Relaxed structures: amorphous Al37Zn25Si24B14 oxide

A learned potential made each cell by melting and quenching, and DFT then relaxed it at 0 K.

A cell of the glass, with its volume free (Al15B5O60Si10Zn10), relaxed in r2SCAN+rVV10:
100
Lattice="10.7254 0 0 0 10.7254 0 0 0 10.7254" pbc="T T T"
B 2.904 7.387 0.023
O 1.652 0.818 0.182
O 3.605 3.646 0.236
O 6.669 3.739 0.626
Al 5.042 4.545 0.77
Zn 2.134 2.765 0.946
B 9.834 7.194 1.049
O 5.525 6.368 1.118
O 0.288 3.077 1.162
O 10.113 8.549 1.218
O 2.677 7.861 1.284
Si 6.779 10.468 1.427
Zn 9.869 1.584 1.602
O 6.258 8.992 1.682
O 8.383 10.463 1.793
Zn 1.85 0.131 1.982
O 9.692 6.4 2.119
O 6.075 0.946 2.285
Zn 6.877 2.75 2.259
Si 9.661 9.605 2.334
O 3.542 10.054 2.38
O 0.037 0.029 2.488
Al 5.99 7.454 2.484
O 5.041 4.131 2.554
Si 3.234 8.486 2.702
O 2.636 1.835 2.815
O 8.572 2.285 2.979
Zn 4.373 0.945 3.11
O 4.462 7.634 3.275
O 7.221 6.823 3.466
Al 8.908 6.935 3.599
O 9.323 8.763 3.721
O 2.183 8.481 3.941
Si 4.424 4.114 4.028
O 0.196 2.321 4.117
Al 1.855 2.616 4.155
O 2.776 4.196 4.253
Si 9.369 1.979 4.367
O 4.828 2.544 4.467
O 9.179 0.495 4.963
O 4.933 5.235 5.04
O 9.422 6.493 5.224
Al 2.822 7.766 5.398
Al 9.231 9.537 5.377
B 5.645 2.098 5.536
O 8.864 3.098 5.461
O 5.81 0.753 5.616
O 1.83 6.369 5.66
B 5.215 6.308 5.861
O 2.186 2.645 5.975
O 0.353 4.557 6.031
Al 2.151 4.609 6.047
O 4.382 7.357 6.048
Al 0.149 6.539 6.228
O 7.743 9.279 6.237
O 1.226 0.27 6.312
O 6.168 3.032 6.339
O 10.601 8.754 6.311
Zn 8.075 5.739 6.451
Si 9.902 3.587 6.597
O 6.33 6.302 6.627
Al 6.701 10.559 6.816
O 2.435 8.741 6.878
Si 1.352 1.716 7.028
Si 1.052 9.575 7.099
O 10.594 2.305 7.299
Zn 6.815 7.966 7.494
O 9.055 4.508 7.591
O 2.694 4.71 7.768
O 5.652 9.58 7.868
O 7.402 1.014 8.005
Al 6.413 2.519 7.971
O 0.31 6.46 7.977
O 8.517 6.939 8.137
Zn 3.917 8.797 8.165
O 2.062 1.611 8.471
O 4.863 2.065 8.606
O 0.953 9.967 8.682
Al 1.546 5.54 8.847
Zn 3.894 3.676 8.997
O 7.054 3.665 9.009
Al 9.597 5.642 8.969
Si 2.007 0.277 9.449
Zn 5.147 0.344 9.414
O 0.304 4.443 9.433
O 8.779 9.658 9.35
O 3.425 10.243 9.429
Al 8.468 8.014 9.536
Al 8.228 0.528 9.559
O 5.093 5.324 9.734
O 6.715 7.652 9.775
O 4.108 7.766 10.03
O 2.09 6.544 10.133
B 7.472 3.95 10.224
O 9.227 1.782 10.318
Si 5.448 6.811 10.251
Al 10.104 3.356 10.44
O 8.73 4.51 10.357
O 9.571 6.911 10.433
O 6.721 0.276 10.591

A cell of the glass, with its volume free (Al14B6O58Si9Zn10), relaxed in r2SCAN+rVV10:
97
Lattice="10.3286 0 0 0 10.3286 0 0 0 10.3286" pbc="T T T"
O 1.462 0.341 0.005
Al 8.826 5.6 0.16
O 6.214 2.429 0.291
Al 2.556 9.205 0.293
O 0.142 5.932 0.386
O 5.414 5.878 0.386
Si 4.068 4.932 0.483
Al 10.061 0.227 0.566
O 1.688 2.819 0.68
O 2.804 5.914 0.652
O 8.95 9.179 0.679
Zn 7.964 2.943 0.787
O 1.394 8.118 0.931
Si 1.397 6.532 1.156
Al 4.767 2.091 1.27
O 3.825 9.253 1.478
O 4.235 3.794 1.597
O 8.019 5.081 1.595
Al 5.57 9.455 1.551
B 2.043 2.487 1.976
O 3.041 1.55 2.066
O 5.347 0.726 2.305
O 10.259 0.557 2.397
O 8.82 2.52 2.428
O 6.452 8.295 2.547
Zn 8.389 8.477 2.548
B 8.999 1.301 2.785
O 1.396 6.149 2.79
B 8.04 5.444 2.892
O 1.414 3.034 3.005
Al 3.691 0.207 3.077
O 8.725 6.56 3.314
O 8.17 0.363 3.358
O 2.103 9.658 3.391
O 10.089 8.503 3.576
Si 0.557 9.896 3.649
Al 1.549 4.565 3.698
O 7.268 4.722 3.753
Zn 3.001 7.79 3.931
O 4.623 6.559 4.043
Al 10.283 6.805 4.226
Al 5.778 8.068 4.223
O 4.403 9.207 4.179
B 7.269 0.392 4.428
O 3.716 1.357 4.577
O 0.137 4.954 4.591
O 3.056 4.123 4.696
O 6.987 9.431 4.843
O 6.861 1.504 5.049
O 0.25 0.281 5.05
B 7.102 4.513 5.073
Al 4.5 5.148 5.088
O 1.605 7.245 5.132
Si 3.093 2.58 5.419
O 5.851 4.013 5.427
O 1.589 2.281 5.911
Zn 4.023 10.143 5.885
O 5.963 7.556 6.021
O 7.992 4.782 6.064
Al 9.89 4.927 6.231
O 9.806 6.801 6.186
Si 0.918 0.855 6.434
Al 5.835 2.094 6.354
O 4.115 2.742 6.686
O 4.081 5.759 6.704
Si 1.064 6.966 6.661
Zn 6.891 9.216 6.736
O 3.621 8.367 6.828
O 2.204 10.23 6.905
Si 4.733 7.195 7.028
O 5.44 0.389 7.12
O 1.284 5.401 7.12
O 9.594 3.669 7.355
O 10.111 0.986 7.518
O 6.978 2.504 7.707
B 2.539 8.959 7.698
Al 7.918 4.053 7.83
O 1.418 8.066 7.772
Zn 2.682 4.28 7.875
Zn 8.325 1.002 8.248
O 7.984 9.431 8.215
O 6.492 5.015 8.382
O 1.846 2.507 8.547
O 5.353 7.355 8.528
Zn 10.261 2.749 8.863
Zn 5.555 3.213 9.033
O 3.168 9.228 8.974
Zn 4.901 10.281 8.958
O 3.945 4.268 9.315
Si 6.201 6.252 9.364
O 8.596 4.152 9.551
O 7.676 6.932 9.804
Al 7.741 8.783 9.796
Si 2.297 1.773 9.898
O 3.9 1.451 9.98
O 9.211 1.492 10.031
O 6.181 9.464 10.247

A cell of the glass, with its volume free (Al15B5O60Si10Zn10), relaxed in r2SCAN+rVV10:
100
Lattice="10.5947 0 0 0 10.5947 0 0 0 10.5947" pbc="T T T"
Zn 4.93 5.393 0.132
O 7.924 7.98 0.075
Al 3.388 0.096 0.469
Si 9.487 2.885 0.464
O 7.531 0.322 0.747
O 2.033 5.537 0.766
O 2.114 9.517 0.809
O 9.962 1.389 0.876
O 9.259 5.824 1.041
Si 0.783 8.671 1.023
O 9.953 9.504 1.435
Si 8.984 0.231 1.52
O 4.304 4.993 1.932
O 3.753 0.76 2.038
O 9.262 3.642 1.976
Si 2.662 4.935 2.075
B 9.293 5.021 2.156
O 0.87 7.684 2.327
O 2.131 3.461 2.462
O 5.203 9.137 2.52
O 6.33 6.586 2.698
Zn 9.383 7.861 2.827
O 8.779 0.61 3.084
Si 4.577 10.529 3.106
Si 6.303 8.123 3.185
O 7.765 8.79 3.196
Al 5.444 5.184 3.265
O 9.424 5.577 3.391
O 5.984 3.575 3.533
O 2.496 5.855 3.462
Zn 9.128 2.367 3.638
O 5.837 0.812 3.713
Al 1.336 7.177 3.98
Al 1.754 2.991 4.065
O 3.458 10.035 4.293
O 0.051 3.239 4.404
Si 6.097 2.291 4.481
O 10.408 8.062 4.487
B 2.289 0.102 4.706
O 2.32 1.459 4.726
Zn 7.655 10.361 4.66
O 5.85 8.19 4.762
Al 10.094 4.838 4.903
O 4.846 5.793 4.915
O 7.67 2.263 4.981
O 1.229 10.037 5.223
O 2.795 3.756 5.278
Al 3.047 5.522 5.253
O 0.856 5.829 5.312
O 2.473 7.562 5.367
O 5.03 2.235 5.696
Si 10.534 9.114 5.701
Si 5.713 6.949 5.798
O 9.151 9.877 5.913
Zn 3.63 8.993 6.159
Al 3.106 2.288 6.347
O 9.154 4.649 6.304
O 7.087 6.395 6.318
O 6.631 0.204 6.483
Zn 8.455 2.851 6.73
Al 1.402 6.732 6.784
O 3.651 0.417 6.958
O 2.915 5.738 7.012
O 4.846 7.645 6.953
O 0.299 8.14 6.979
Al 5.395 1.236 7.224
O 1.408 2.21 7.29
Al 8.01 5.409 7.383
Zn 8.254 0.045 7.5
B 0.388 1.267 7.489
O 9.621 1.541 7.495
O 4.197 2.605 7.832
O 0.782 0.012 7.881
O 7.203 3.913 7.861
Al 2.5 10.506 8.296
O 3.081 8.871 8.365
O 0.962 6.059 8.46
Al 2.599 5.477 8.718
O 8.711 6.288 8.746
Zn 10.154 7.622 8.679
Al 4.418 7.79 8.666
O 6.397 1.487 8.887
B 4.022 3.236 9.016
O 7.363 9.743 9.133
O 2.793 3.835 9.231
O 5.948 7.871 9.433
Zn 1.436 2.492 9.506
Al 6.742 3.456 9.497
O 3.865 6.362 9.478
O 2.628 0.973 9.72
B 7.08 8.483 9.75
O 4.995 3.438 9.923
Si 6.521 0.301 10.034
O 0.078 3.613 10.245
O 8.103 2.818 10.336
O 6.783 5.099 10.38
Al 8.033 6.263 10.396
O 0.319 7.766 10.376
O 5.035 10.417 10.408
Zn 0.403 5.689 10.463

A cell of the glass, with its volume free (Al14B6O58Si9Zn10), relaxed in r2SCAN+rVV10:
97
Lattice="10.4228 0 0 0 10.4228 0 0 0 10.4228" pbc="T T T"
O 9.216 1.271 0.013
Si 0.152 0.481 0.367
O 6.324 2.01 0.619
O 1.459 1.408 0.692
O 6.469 7.288 0.664
O 3.955 7.185 0.76
O 2.577 9.437 0.89
Zn 3.786 4.703 0.99
Si 8.046 7.352 1.001
Al 7.941 1.732 1.061
O 3.928 1.843 1.13
B 5.274 2.33 1.494
O 8.536 5.849 1.467
Al 10.364 5.8 1.534
O 0.662 7.334 1.609
Al 2.355 7.693 1.589
Al 2.745 0.618 1.68
O 10.385 10.098 1.748
O 8.587 3.138 1.909
O 5.258 3.796 1.852
Zn 6.963 4.647 2.031
O 2.412 5.521 2.056
Al 4.93 7.787 2.187
O 5.522 9.414 2.271
O 7.791 0.469 2.4
O 8.217 8.24 2.371
Al 9.109 9.718 2.775
O 5.512 1.658 2.902
O 0.196 4.57 2.868
Si 6.245 0.206 3.006
O 5.835 6.481 3.106
O 3.324 7.904 3.058
Si 9.344 3.506 3.284
O 2.74 0.661 3.402
Si 1.846 4.898 3.408
O 8.121 4.528 3.834
Zn 3.941 2.195 3.973
O 2.584 3.631 4.002
O 9.853 2.375 4.232
B 5.429 6.033 4.335
Zn 7.601 8.1 4.391
O 1.648 6.097 4.474
O 9.212 9.307 4.5
O 6.447 10.238 4.551
O 1.329 8.788 4.738
Al 2.864 7.54 4.773
O 4.263 6.342 4.948
Al 2.394 10.226 4.855
B 7.537 4.681 5.069
O 6.271 5.207 5.128
O 3.743 9.156 5.331
Si 10.31 8.607 5.513
O 9.905 7.047 5.652
O 6.343 7.867 5.746
Al 5.445 9.38 5.68
O 4.114 2.322 5.848
Zn 0.524 2.439 5.782
O 1.633 0.79 6.058
Zn 3.026 3.886 6.112
O 8.253 4.299 6.143
Al 0.831 5.964 6.148
O 1.078 4.238 6.357
O 2.258 7.116 6.58
Zn 5.19 6.539 6.771
O 10.361 9.297 7.007
O 5.398 10.119 7.263
Zn 4.132 1.243 7.384
O 4.056 5.041 7.357
O 10.187 1.599 7.571
Al 0.976 0.273 7.679
Si 7.935 4.364 7.749
O 6.389 4.066 7.906
B 1.87 7.302 7.892
O 0.674 6.566 8.078
O 8.385 5.789 8.305
B 9.959 2.619 8.432
O 5.538 7.623 8.394
O 2.612 0.449 8.525
O 8.753 3.225 8.515
Si 4.883 4.182 8.461
Si 5.856 9.288 8.61
O 4.289 2.718 8.7
Zn 9.132 9.327 8.717
O 2.481 8.008 8.834
O 7.358 9.581 8.962
O 0.647 3.104 9.09
Al 9.749 6.334 9.177
O 0.388 10.044 9.399
Al 3.034 9.478 9.588
O 4.763 9.601 9.739
O 4.981 5.15 9.785
Zn 2.834 2.212 9.85
B 1.054 4.151 9.874
Al 5.175 6.885 9.951
O 9.041 7.654 10.143
O 2.334 4.138 10.211
O 0.118 5.131 10.293

A cell of the glass, with its volume free (Al15B5O60Si10Zn10), relaxed in r2SCAN+rVV10:
100
Lattice="10.8221 0 0 0 10.8221 0 0 0 10.8221" pbc="T T T"
Al 9.252 9.191 0.202
Al 6.199 4.832 0.311
O 2.173 1.887 0.497
O 9.405 2.586 0.59
O 8.107 4.582 0.564
O 7.636 8.994 0.837
Al 3.207 5.854 0.851
Si 9.621 1.063 1.043
B 8.543 3.452 1.241
Al 0.24 5.715 1.166
O 1.678 6.729 1.188
O 10.249 9.004 1.637
Zn 4.839 0.925 1.723
O 8.274 0.498 1.77
O 0.565 4.222 1.949
O 0.066 0.906 2.084
Al 1.697 1.642 2.144
O 5.914 4.789 2.085
O 9.86 6.694 2.126
Si 7.443 9.947 2.117
B 10.467 7.918 2.442
O 2.949 0.379 2.515
O 8.108 3.178 2.491
O 3.736 6.039 2.592
O 5.962 10.309 2.686
Al 6.485 3.398 3.013
B 1.248 4.065 3.139
Zn 8.329 6.354 3.225
Zn 2.158 7.144 3.158
O 5.591 1.935 3.257
Zn 10.793 10.132 3.323
O 1.855 2.867 3.36
Al 5.262 5.812 3.485
O 0.42 8.124 3.523
O 8.174 9.362 3.453
O 6.583 7.025 3.745
O 3.143 8.782 3.8
O 1.351 5.134 4.017
Si 2.93 10.4 3.957
Al 5.738 0.459 4.223
O 6.184 4.362 4.484
O 1.452 10.666 4.602
O 8.728 5.217 4.708
O 4.182 0.062 4.865
Si 8.292 9.832 5.018
O 9.712 10.625 4.987
O 4.842 6.338 5.327
O 7.066 0.126 5.416
Si 7.419 4.703 5.518
Al 6.482 7.404 5.526
Zn 3.664 8.458 5.606
Al 1.269 5.522 5.701
O 8.058 8.406 5.77
Al 0.345 0.155 6.011
O 0.087 6.728 6.037
O 2.7 6.532 6.084
O 7.643 3.361 6.369
B 3.981 6.138 6.393
Zn 9.082 6.672 6.415
O 5.442 8.577 6.397
O 7.108 6.012 6.468
O 1.104 1.564 6.635
O 10.21 3.483 6.796
O 1.766 4.29 6.908
Zn 0.864 8.143 7.018
O 2.534 9.13 7
O 10.746 9.816 7.242
Si 0.848 2.977 7.332
O 8.786 1.311 7.434
Si 8.821 2.932 7.435
Al 7.17 0.711 7.466
O 4.268 5.806 7.72
Si 5.551 9.202 7.945
B 2.942 9.867 8.058
O 6.948 9.953 8.067
O 4.274 10.23 8.149
O 6.117 1.747 8.359
O 9.228 6.296 8.362
Zn 2.367 5.435 8.525
O 1.121 6.92 8.658
O 0.951 2.874 8.931
O 8.62 3.557 8.865
O 5.361 8.032 8.988
Zn 0.099 10.332 9.028
Al 5.346 6.347 9.111
O 2.095 10.254 9.09
O 3.697 2.432 9.213
Si 10.455 6.871 9.261
Al 8.547 5.08 9.624
O 6.848 5.619 9.595
Si 5.243 2.088 9.664
O 10.064 8.371 9.749
Al 2.263 3.066 10.04
Zn 3.125 0.527 10.196
O 2.438 4.756 10.42
O 10.246 5.723 10.428
O 9.813 0.04 10.573
O 4.982 0.752 10.683
O 5.807 3.195 10.678
O 4.708 5.936 10.737

A cell of the glass, with its volume free (Al16B6O61Si9Zn10), relaxed in r2SCAN+rVV10:
102
Lattice="10.7107 0 0 0 10.7107 0 0 0 10.7107" pbc="T T T"
Al 5.526 2.619 0.14
B 8.968 10.139 0.152
Si 0.857 4.047 0.449
Al 7.949 5.688 0.4
O 3.016 7.904 0.491
O 9.983 4.337 0.648
O 6.146 5.891 0.675
Al 10.202 7.666 0.68
O 1.084 2.45 0.831
O 7.928 10.103 1.036
O 1.731 5.241 1.142
O 7.543 4.238 1.344
O 8.643 7.001 1.302
O 6.057 1.494 1.411
O 5.155 3.84 1.392
O 5.204 8.684 1.535
B 6.205 4.713 1.728
Al 7.604 0.899 1.933
Zn 3.435 4.678 1.896
Al 9.052 3.721 2.04
Zn 0.221 1.32 2.088
Zn 7.091 8.647 2.097
O 8.982 1.989 2.216
Al 3.66 8.031 2.211
O 0.293 7.656 2.261
O 0.127 10.256 2.512
Zn 4.763 1.701 2.794
O 3.262 2.938 2.902
O 2.498 9.061 2.937
O 3.992 6.449 2.969
Si 0.897 8.979 3.021
O 6.26 5.196 3.052
Zn 9.341 6.855 3.289
O 7.099 0.076 3.364
O 9.468 4.788 3.352
O 8.432 8.598 3.62
O 0.918 1.985 3.877
Si 5.253 6.054 3.971
Si 2.214 3.014 4.134
O 1.558 4.477 4.242
O 6.08 7.397 4.421
Si 8.078 10.017 4.377
O 4.694 0.848 4.512
Al 10.604 4.699 4.673
O 0.585 8.681 4.652
O 4.441 9.247 4.797
O 9.202 0.312 4.895
Al 10.372 1.56 5.099
O 10.477 6.453 5.059
B 3.97 10.515 5.069
O 4.842 5.283 5.291
O 3.025 2.584 5.488
B 0.439 7.556 5.486
Si 5.729 8.563 5.502
O 7.049 9.592 5.629
O 10.09 3.27 5.683
O 2.968 0.01 5.968
Zn 4.918 2.103 5.963
Zn 1.262 9.747 6.32
O 0.642 0.874 6.351
O 6.3 3.203 6.573
Al 2.141 1.684 6.738
O 0.963 7.793 6.73
Al 5.541 4.791 6.798
O 5.453 8.287 7.041
O 7.118 5.756 7.215
O 1.525 3.396 7.304
Al 10.422 3.471 7.475
Zn 6.59 10.294 7.573
O 5.191 0.97 7.741
O 10.189 5.338 7.71
O 7.992 1.105 7.808
O 8.584 3.676 7.908
O 4.232 4.459 7.871
Al 7.128 2.632 8.027
Si 8.513 5.304 8.021
O 9.865 10.021 8.047
O 9.52 7.663 8.074
Al 2.561 4.555 8.231
Al 0.411 6.859 8.281
Zn 6.648 7.422 8.297
B 9.045 8.894 8.266
O 2.59 1.036 8.366
Si 9.373 0.77 8.609
O 10.443 1.988 8.55
O 2.111 6.231 8.567
O 7.702 9.064 8.582
Si 4.115 0.79 8.982
O 8.175 5.896 9.463
O 6.591 3 9.594
O 4.365 10.033 9.578
Zn 1.464 1.955 9.652
O 1.536 3.98 9.675
O 5.317 7.317 9.747
O 9.092 0.644 10.206
O 4.097 1.89 10.166
O 0.483 6.933 10.154
Al 2.245 6.44 10.423
B 5.086 6.185 10.527
O 3.898 5.577 10.589
Al 4.519 8.675 10.573
O 9.835 9.161 10.643
